Relaxed crystal structures

K2P4O11 (C2), relaxed in r2SCAN:
{"group": "C2", "cell": {"a": 13.755, "b": 4.357, "c": 11.425, "beta": 127.41}, "sites": [["K", "4c", 0.949, 0.701, 0.644], ["P", "4c", 0.8733, 0.7981, 0.9414], ["P", "4c", 0.7633, 0.2897, 0.7228], ["O", "2a", 0, -0.0409, 0], ["O", "4c", 0.8703, 0.6802, 0.0581], ["O", "4c", 0.8623, 0.5541, 0.8322], ["O", "4c", 0.7783, 0.0551, 0.8446], ["O", "4c", 0.6373, 0.4099, 0.6377], ["O", "4c", 0.814, 0.1529, 0.6518]]}

K2P4O11 (C2), relaxed in r2SCAN:
{"group": "C2", "cell": {"a": 15.911, "b": 4.328, "c": 7.545, "beta": 94.01}, "sites": [["K", "4c", 0.818, 0.161, 0.2486], ["P", "4c", 0.983, 0.7355, 0.8108], ["P", "4c", 0.86, 0.2268, 0.7478], ["O", "2a", 0, -0.0983, 0], ["O", "4c", 0.0599, 0.6315, 0.7344], ["O", "4c", 0.9189, 0.4812, 0.8604], ["O", "4c", 0.9352, -0.0109, 0.6958], ["O", "4c", 0.8243, 0.3712, 0.5832], ["O", "4c", 0.8082, 0.0789, 0.8787]]}

K2P4O11 (P1), relaxed in r2SCAN:
{"group": "P1", "cell": {"a": 4.565, "b": 7.767, "c": 7.813, "alpha": 97.2, "beta": 93.16, "gamma": 105.03}, "sites": [["K", "1a", 0, 0, 0], ["K", "1a", 0.6198, 0.2573, 0.4501], ["P", "1a", 0.2875, 0.6377, 0.4089], ["P", "1a", 0.9161, 0.8818, 0.4845], ["P", "1a", 0.675, 0.3517, 0.9454], ["P", "1a", 0.2855, 0.5915, 1.0312], ["O", "1a", 0.9908, 0.7006, 0.3779], ["O", "1a", 0.5455, 0.8185, 0.4344], ["O", "1a", 0.3868, 0.4381, 0.9218], ["O", "1a", 0.937, 0.5474, 0.9776], ["O", "1a", 0.314, 0.5382, 0.2212], ["O", "1a", 0.2853, 0.5126, 0.5334], ["O", "1a", 0.9896, 0.8853, 0.6698], ["O", "1a", 0.0277, 0.0339, 0.3873], ["O", "1a", 0.7014, 0.2484, 0.7795], ["O", "1a", 0.6613, 0.27, 0.1072], ["O", "1a", 0.4417, 0.779, 1.0219]]}

K2P4O11 (P1), relaxed in r2SCAN:
{"group": "P1", "cell": {"a": 4.874, "b": 9.033, "c": 6.681, "alpha": 94.83, "beta": 73.79, "gamma": 103.95}, "sites": [["K", "1a", 0, 0, 0], ["K", "1a", 0.3497, 0.6117, 0.0709], ["P", "1a", 0.3641, 0.9343, 0.4335], ["P", "1a", 0.6905, 0.1796, 0.6145], ["P", "1a", 0.2408, 0.3545, 0.6788], ["P", "1a", 0.1294, 0.65, 0.6208], ["O", "1a", 0.6796, 0.0582, 0.434], ["O", "1a", 0.5257, 0.298, 0.5586], ["O", "1a", 1.0166, 0.2791, 0.5445], ["O", "1a", 0.3338, 0.5249, 0.6181], ["O", "1a", 0.3861, 0.9008, 1.2096], ["O", "1a", 0.4083, 0.7915, 0.5423], ["O", "1a", 0.1279, 0.997, 0.5784], ["O", "1a", 0.5882, 0.1274, 0.8283], ["O", "1a", 0.1379, 0.3243, -0.0982], ["O", "1a", 0.9756, 0.6733, 0.8429], ["O", "1a", -0.0211, 0.6023, 0.4553]]}

K2P4O11 (P1), relaxed in r2SCAN:
{"group": "P1", "cell": {"a": 4.697, "b": 10.038, "c": 5.903, "alpha": 84.52, "beta": 90.58, "gamma": 104.07}, "sites": [["K", "1a", 0, 0, 0], ["K", "1a", 0.8226, 0.4998, 0.0886], ["P", "1a", 0.4506, 0.9196, 0.479], ["P", "1a", 0.6074, 0.2103, 0.5302], ["P", "1a", 0.1987, 0.3695, 0.6491], ["P", "1a", -0.1364, 0.7439, 0.5081], ["O", "1a", 0.5976, 0.0498, 0.6148], ["O", "1a", 0.3113, 0.221, 0.6372], ["O", "1a", 0.8472, 0.2862, 0.6894], ["O", "1a", 0.595, 0.8069, 0.5966], ["O", "1a", 0.13, 0.8812, 0.5782], ["O", "1a", -0.1329, 0.7505, 0.2579], ["O", "1a", 0.2888, 0.4192, 0.8704], ["O", "1a", 0.6512, 0.2403, 1.2852], ["O", "1a", 0.2496, 0.4458, 0.423], ["O", "1a", 0.8787, 0.6252, 0.6663], ["O", "1a", 0.4806, 0.9483, 1.2316]]}

KP2O5F (P1), relaxed in r2SCAN:
{"group": "P1", "cell": {"a": 6.799, "b": 6.535, "c": 4.255, "alpha": 60.47, "beta": 74.78, "gamma": 88.37}, "sites": [["K", "1a", 0.658, 0.1248, 0.501], ["P", "1a", 0.158, 0.5439, 1.2639], ["P", "1a", 0.4632, 0.5987, 0.6044], ["O", "1a", 0.5666, 0.4108, 0.8506], ["O", "1a", 0.3018, 0.6962, 0.85], ["O", "1a", 0.0168, 0.3538, 0.3331], ["O", "1a", 0.2981, 0.458, 0.5333], ["O", "1a", 0.5697, 0.8139, 0.2503], ["F", "1a", 0.054, 0.7418, 0.316]]}
